Relaxed structures: amorphous Al69Si25Ta6 oxide

A learned potential made each cell by melting and quenching, and set its density. DFT then relaxed only the atoms.

A cell of the glass (Al20O49Si7Ta2), relaxed in r2SCAN:
78
Lattice="9.9816 0 0 0 9.9816 0 0 0 9.9816" pbc="T T T"
Al 9.524 2.885 0.023
O 3.748 2.908 0.107
O 7.959 9.444 0.123
Si 2.579 1.76 0.185
O 4.24 7.388 0.451
O 9.677 6.634 0.804
Al 8.76 5.16 0.86
Al 7.608 0.921 1.232
Ta 9.299 8.556 1.462
O 6.068 1.501 1.633
O 9.229 3.587 1.636
O 7.268 5.423 1.589
O 2.835 1.377 1.732
Al 4.089 7.454 2.15
O 8.968 0.436 2.247
Ta 4.488 2.235 2.322
O 7.798 7.838 2.298
O 4.601 4.012 2.793
Si 6.981 6.467 2.768
O 0.654 8.73 2.793
O 5.381 6.58 2.919
O 3.84 8.917 3.051
O 2.886 6.549 3.241
Si 9.689 3.505 3.257
O 0.366 4.946 3.423
O 0.594 2.204 3.499
Al 0.361 0.457 3.671
O 4.49 1.403 3.901
Al 4.132 5.3 3.92
Al 2.386 8.209 4.033
O 8.378 3.45 4.232
O 7.532 6.161 4.22
O 6.49 9.5 4.547
Al 4.785 9.709 4.459
O 1.861 9.861 4.6
O 2.796 4.307 4.726
Al 1.438 5.455 4.657
O 1.296 7.152 5.13
O 9.233 0.522 5.188
O 4.688 5.876 5.478
O 3.82 8.388 5.477
Si 7.843 3.583 5.75
Al 7.751 9.571 5.676
O 6.44 2.87 5.827
Al 7.478 6.717 5.833
O 8.69 8.058 6.053
Al 2.643 0.233 6.162
Al 2.324 3.5 6.228
O 4.338 0.718 6.285
O 0.918 4.623 6.296
O 1.672 1.815 6.383
Si 4.645 7.213 6.353
Al 9.925 1.507 6.481
O 8.032 5.118 6.49
Al 0.424 7.791 6.493
O 6.2 7.574 6.624
O 8.978 2.951 6.807
Al 5.72 1.647 6.867
O 1.557 9.042 7.123
O 7.144 0.475 7.179
Al 9.572 4.865 7.453
O 3.355 3.615 7.563
O 0.093 6.627 7.831
O 3.872 7.121 7.777
O 9.725 0.611 8.031
O 5.61 2.538 8.36
Al 8.084 0.521 8.661
Si 4.441 3.567 8.724
Al 1.226 9.815 8.668
O 2.724 0.558 9.107
O 9.258 4.46 9.213
O 4.809 5.085 9.173
Si 3.825 6.397 9.236
Al 0.823 6.874 9.43
O 2.274 6.001 9.508
O 8.13 1.892 9.797
O 0.661 8.636 9.833
O 1.097 2.291 9.883

A cell of the glass (Al20O49Si7Ta2), relaxed in r2SCAN:
78
Lattice="9.9816 0 0 0 9.9816 0 0 0 9.9816" pbc="T T T"
Al 5.183 1.825 0.291
Al 0.05 1.595 0.369
O 1.789 7.873 0.371
O 6.298 3.178 0.761
O 4.197 5.878 0.781
O 1.331 5.356 1.069
O 0.893 2.729 1.346
Al 2.617 6.474 1.268
Al 1.382 9.391 1.314
O 9.723 0.168 1.354
O 5.52 0.471 1.479
O 8.86 4.326 1.53
O 5.665 7.594 1.683
O 4.2 2.553 1.846
Si 0.55 4.19 1.839
O 2.721 0.145 2.187
Al 5.48 3.645 2.441
Al 6.13 9.102 2.43
O 6.421 5.177 2.575
Al 4.962 6.314 2.921
O 3.132 7.103 2.864
Ta 4.058 1.102 3.039
Al 8.057 4.9 3.018
Al 9.194 9.749 3.005
O 0.719 8.727 3.055
O 7.762 8.719 3.082
O 0.676 4.432 3.434
O 4.267 4.681 3.527
O 6.142 2.368 3.648
O 8.592 1.17 3.864
Al 2.009 7.957 3.941
O 5.154 9.648 3.858
O 8.751 6.221 3.968
O 5.836 7.296 4.262
O 3.384 2.143 4.434
O 8.101 3.796 4.421
Al 7.605 7.494 4.448
Si 7.557 2.227 4.472
Al 0.223 5.455 4.739
Al 3.688 3.797 4.964
O 1.345 6.782 5.127
O 2.984 8.896 5.101
Al 4.795 8.455 5.255
O 8.275 8.163 5.864
O 2.293 4.548 5.956
O 4.227 6.663 6.024
O 7.552 2.262 6.151
O 4.84 4.066 6.245
O 6.894 5.627 6.196
O 9.762 4.557 6.348
Al 7.876 4.156 6.386
O 0.365 9.71 6.358
Al 2.515 6.528 6.499
Al 2.089 9.522 6.548
Si 5.339 5.532 6.659
O 5.515 9.21 6.668
Si 9.107 8.909 6.998
O 2.773 0.933 7.227
Si 1.225 4.315 7.192
O 2.317 8.03 7.501
O 7.951 9.973 7.664
Al 7.635 1.904 8.015
O 1.526 5.76 7.951
Si 6.31 9.573 7.999
O 1.422 3.021 8.104
O 7.572 3.733 8.104
O 5.116 5.901 8.229
O 9.593 7.98 8.236
Si 2.42 1.702 8.578
O 6.107 1.097 8.684
Al 1.171 7.434 8.708
O 6.194 8.379 9.081
O 3.724 2.127 9.352
O 1.402 0.769 9.523
O 8.635 2.193 9.533
Al 7.725 3.888 9.945
O 7.275 5.674 9.937
Ta 5.762 6.655 9.859

A cell of the glass (Al21O50Si8Ta), relaxed in r2SCAN:
80
Lattice="10.0602 0 0 0 10.0602 0 0 0 10.0602" pbc="T T T"
Al 1.779 2.486 0.012
O 0.725 0.908 0.214
O 3.305 3.276 0.231
Al 0.811 6.625 0.282
Al 6.561 0.414 0.63
O 7.191 2.129 0.725
O 7.818 9.328 0.941
O 5.087 7.263 0.956
O 9.963 7.774 1.188
O 5.095 0.089 1.436
O 5.573 4.603 1.362
O 0.758 2.914 1.488
O 8.552 4.406 1.469
O 0.992 5.453 1.732
Al 7.064 3.563 1.831
Si 5.037 6.088 2.042
Si 8.88 8.651 1.957
O 2.343 0.2 2.15
Al 0.794 1.032 2.065
Si 10 4.199 2.091
O 3.534 5.994 2.535
O 9.6 9.933 2.719
Ta 4.021 0.258 2.926
Al 2.053 5.62 3.243
O 6.067 6.264 3.233
O 8.272 7.717 3.152
O 3.844 2.064 3.446
O 7.03 3.101 3.506
O 9.95 4.207 3.73
O 0.759 1.695 3.764
O 5.9 0.475 4.06
O 2.332 4.103 4.079
Si 7.215 6.965 4.112
O 3.999 8.916 4.174
Al 9.952 0.365 4.527
Al 7.047 1.658 4.527
O 1.059 6.509 4.458
Si 3.586 3.162 4.592
O 7.902 5.573 4.721
O 4.888 3.958 4.894
Al 0.982 3.033 4.96
Al 9.652 5.472 5.066
O 0.689 9.06 5.146
O 8.389 0.727 5.192
Al 6.576 4.218 5.247
O 6.614 7.92 5.21
Al 5.461 9.196 5.153
Si 0.956 7.626 5.715
O 2.66 2.483 5.775
O 7.212 2.692 5.996
O 0.348 1.789 6.234
O 0.321 4.336 6.194
O 9.613 6.896 6.342
O 6.212 5.22 6.63
Al 8.684 1.832 6.706
O 5.275 9.911 6.687
O 2.108 7.551 6.809
Al 2.01 1.663 7.259
O 1.42 0.072 7.903
Al 0.107 4.109 7.958
Si 4.704 0.256 8.108
O 3.591 1.4 8.075
O 8.631 3.287 8.068
Al 9.122 6.912 8.103
Si 6.318 5.348 8.172
O 8.527 0.886 8.275
Al 2.031 8.497 8.27
O 1.341 2.947 8.436
O 7.523 6.351 8.565
O 10.022 8.322 8.687
O 3.963 8.884 8.692
Al 9.979 0.061 8.903
O 6.2 3.788 8.91
O 0.123 5.652 8.926
O 4.813 5.757 8.91
O 5.996 0.797 9.02
Al 7.382 2.329 8.967
Al 4.13 7.337 9.594
O 2.333 7.274 9.659
Al 4.702 4.126 9.883

A cell of the glass (Al20O49Si7Ta2), relaxed in r2SCAN:
78
Lattice="9.9816 0 0 0 9.9816 0 0 0 9.9816" pbc="T T T"
O 7.276 2.057 0.007
O 3.132 9.389 0.311
O 4.66 1.8 0.452
O 4.742 7.372 0.736
Si 6.177 1.504 1.047
Al 3.191 3.053 1.12
O 4.274 4.545 1.149
Al 8.275 5.658 1.281
O 6.25 9.91 1.416
O 1.608 3.935 1.528
O 9.881 6.264 1.576
O 2.176 7.065 1.561
Al 0.55 8.016 1.613
O 6.917 6.667 1.817
Al 3.249 8.45 1.812
Al 7.332 8.527 1.852
Ta 4.866 5.988 2.145
O 8.364 4.075 2.265
Al 1.598 5.562 2.274
O 9.045 8.702 2.344
O 6.323 2.39 2.428
Al 0.164 3.445 2.533
O 1.712 9.247 2.532
O 3.006 1.895 2.624
O 0.137 1.813 2.941
O 4.379 8.003 3.139
Al 1.502 0.85 3.2
Si 7.014 3.626 3.175
O 5.971 4.854 3.252
O 3.27 5.577 3.349
O 0.653 4.717 3.655
O 6.981 8.61 3.712
Si 3.715 1.802 4.133
Al 8.722 8.483 4.121
O 4.893 0.73 4.164
Al 5.366 9.046 4.155
O 9.586 7.107 4.595
O 7.462 3.294 4.693
O 2.375 1.001 4.845
O 3.833 3.244 4.795
Al 3.261 4.884 4.983
Al 0.218 5.629 5.09
O 9.074 9.756 5.216
O 1.78 5.461 5.857
O 6.816 6.25 6.04
O 5.12 8.64 6.008
Si 8.211 3.394 6.114
O 9.068 4.791 6.207
O 8.973 2.04 6.402
O 4.11 5.691 6.369
Si 8.502 0.481 6.511
O 6.852 0.502 6.573
Al 5.296 6.926 6.612
Al 2.511 1.171 6.654
O 4.29 1.203 6.899
Si 5.383 0.032 7.002
O 1.678 2.586 7.103
Al 2.559 5.826 7.425
O 7.382 3.721 7.527
Ta 7.682 5.822 7.64
O 8.975 7.064 7.905
O 9.017 9.879 7.896
O 2.349 0.12 8.05
O 2.737 7.381 8.067
O 6.036 6.863 8.257
Si 1.44 3.186 8.58
O 2.028 4.685 8.592
O 5.213 9.534 8.569
Al 8.987 8.531 8.931
Al 2.09 8.643 9.001
O 9.884 3.089 9.083
Al 8.174 3.264 9.171
Al 3.587 0.818 9.307
Al 5.82 8.125 9.527
O 2.473 2.304 9.601
O 7.9 5.023 9.609
O 0.513 8.498 9.837
O 7.562 8.324 9.952

A cell of the glass (Al20O49Si7Ta2), relaxed in r2SCAN:
78
Lattice="9.9816 0 0 0 9.9816 0 0 0 9.9816" pbc="T T T"
O 4.894 6.245 0.033
O 1.563 2.575 0.164
O 7.008 7.867 0.159
O 1.501 5.299 0.303
O 4.609 8.984 0.278
Al 5.418 4.519 0.377
Al 0.69 6.842 0.514
Al 2.803 8.82 0.705
Al 4.672 0.781 0.792
O 3.724 4.25 0.839
Al 1.897 3.885 1.405
O 6.755 4.422 1.36
O 9.281 6.39 1.54
Al 7.987 7.634 1.594
O 1.705 7.84 1.68
O 3.238 0.383 1.824
O 5.969 1.362 1.756
O 9.006 9.053 1.766
O 0.347 3.827 2.475
O 2.788 2.836 2.843
O 0.963 0.846 2.871
O 8.45 1.304 2.91
Al 6.75 5.078 2.9
O 6.94 6.885 2.865
Si 9.55 9.979 2.938
Al 9.611 5.402 2.995
O 2.34 5.464 2.955
O 4.197 7.715 2.954
Si 6.744 1.025 3.124
Si 2.558 1.201 3.115
Al 2.571 7.215 3.136
Al 9.205 2.889 3.502
O 6.541 9.471 3.506
Al 3.449 4.317 3.634
O 8.214 4.396 3.621
O 5.18 4.855 3.707
Al 5.718 7.946 3.679
O 6.547 2.11 4.296
O 9.723 6.503 4.318
O 9.491 9.193 4.342
O 3.204 0.939 4.538
O 1.859 7.984 4.52
Si 0.31 7.881 4.893
O 9.721 2.39 5.073
O 3.433 4.661 5.416
Al 5.074 5.422 5.397
O 5.625 7.131 5.398
Al 6.571 2.691 5.905
O 5.14 9.533 6.072
Al 3.835 0.761 6.192
O 6.23 4.454 6.22
Si 9.746 2.826 6.617
O 0.103 7.942 6.551
Si 5.929 8.292 6.646
O 5.211 2.031 6.743
O 0.705 4.126 6.801
Al 2.307 4.789 6.808
O 7.497 8.393 6.946
O 8.092 3.036 6.968
O 2.301 6.559 6.973
O 2.606 9.58 7.074
O 2.891 2.143 7.226
O 0.277 1.69 7.699
Al 7.191 4.457 7.746
Al 8.724 7.399 7.714
Ta 1.746 8.093 7.796
O 8.089 5.841 8.01
O 5.253 7.726 8.016
Al 4.407 2.897 8.103
O 3.394 4.496 8.185
Ta 1.881 1.473 8.735
O 5.886 3.804 8.793
O 0.071 7.608 8.974
O 4.044 1.651 9.39
O 2.678 7.37 9.396
O 1.79 9.701 9.488
Al 3.161 5.574 9.637
Si 5.505 7.713 9.617

A cell of the glass (Al20O49Si7Ta2), relaxed in r2SCAN:
78
Lattice="9.9816 0 0 0 9.9816 0 0 0 9.9816" pbc="T T T"
O 8.706 2.12 0.106
Si 4.207 5.771 0.126
O 5.734 6.15 0.089
Al 7.49 3.462 0.203
O 1.196 4.724 0.181
Al 3.665 8.837 0.239
O 5.334 9.189 0.187
O 3.18 7.08 0.44
Al 2.417 3.507 0.77
O 2.223 9.655 0.843
O 7.638 7.931 0.994
O 3.47 4.86 1.291
Al 1.809 6.043 1.406
Si 6.385 8.998 1.388
Al 9.337 8.561 1.502
O 7.099 0.351 1.837
O 0.483 7.173 1.812
O 9.733 0.291 1.901
O 7.317 3.148 1.882
Al 8.361 1.521 2.014
O 1.555 2.596 2.011
Al 1.457 0.711 2.102
O 5.49 8.298 2.538
O 6.457 5.843 2.704
O 1.461 5.293 3.016
Al 7.282 4.385 3.138
O 9.011 4.901 3.294
O 9.216 2.305 3.386
Ta 0.558 3.584 3.537
Al 9.926 6.491 3.515
Si 5.741 7.015 3.518
O 8.942 8.088 3.489
O 1.982 0.501 3.681
O 4.306 6.687 4.157
O 6.449 3.787 4.493
O 6.71 7.556 4.715
O 7.719 0.136 4.841
Si 7.987 8.547 4.766
O 1.189 3.361 5.226
O 1.817 8.222 5.208
Al 1.465 9.97 5.203
O 9.933 6.316 5.297
Al 3.462 7.558 5.357
O 0.176 1.076 5.922
Al 8.37 1.142 6.088
Si 6.651 3.835 6.062
O 8.616 8.195 6.245
O 4.339 8.769 6.24
O 2.786 6.273 6.446
O 2.537 0.751 6.45
O 7.39 2.487 6.536
Al 1.108 7.04 6.495
O 7.442 5.125 6.58
Al 1.365 2.292 6.707
O 5.085 3.931 6.734
Al 8.601 6.362 6.705
Al 3.51 4.82 7.003
Si 3.733 9.885 7.185
O 2.74 3.265 7.338
O 0.794 8.469 7.6
O 4.796 1.032 7.69
O 0.152 5.914 7.673
O 8.568 0.531 7.879
O 9.871 3.092 7.971
Al 9.007 8.679 8.056
O 7.949 7.256 8.31
Ta 4.521 2.735 8.402
O 3.113 9.201 8.555
Si 9.472 1.651 8.726
O 3.878 4.991 8.729
O 1.002 1.115 8.792
Al 9.931 4.701 8.873
Al 1.341 9.389 9.101
O 6.104 3.143 9.232
O 9.723 8.857 9.736
O 8.338 4.969 9.757
Al 7.391 6.561 9.787
O 3.417 2.424 9.855
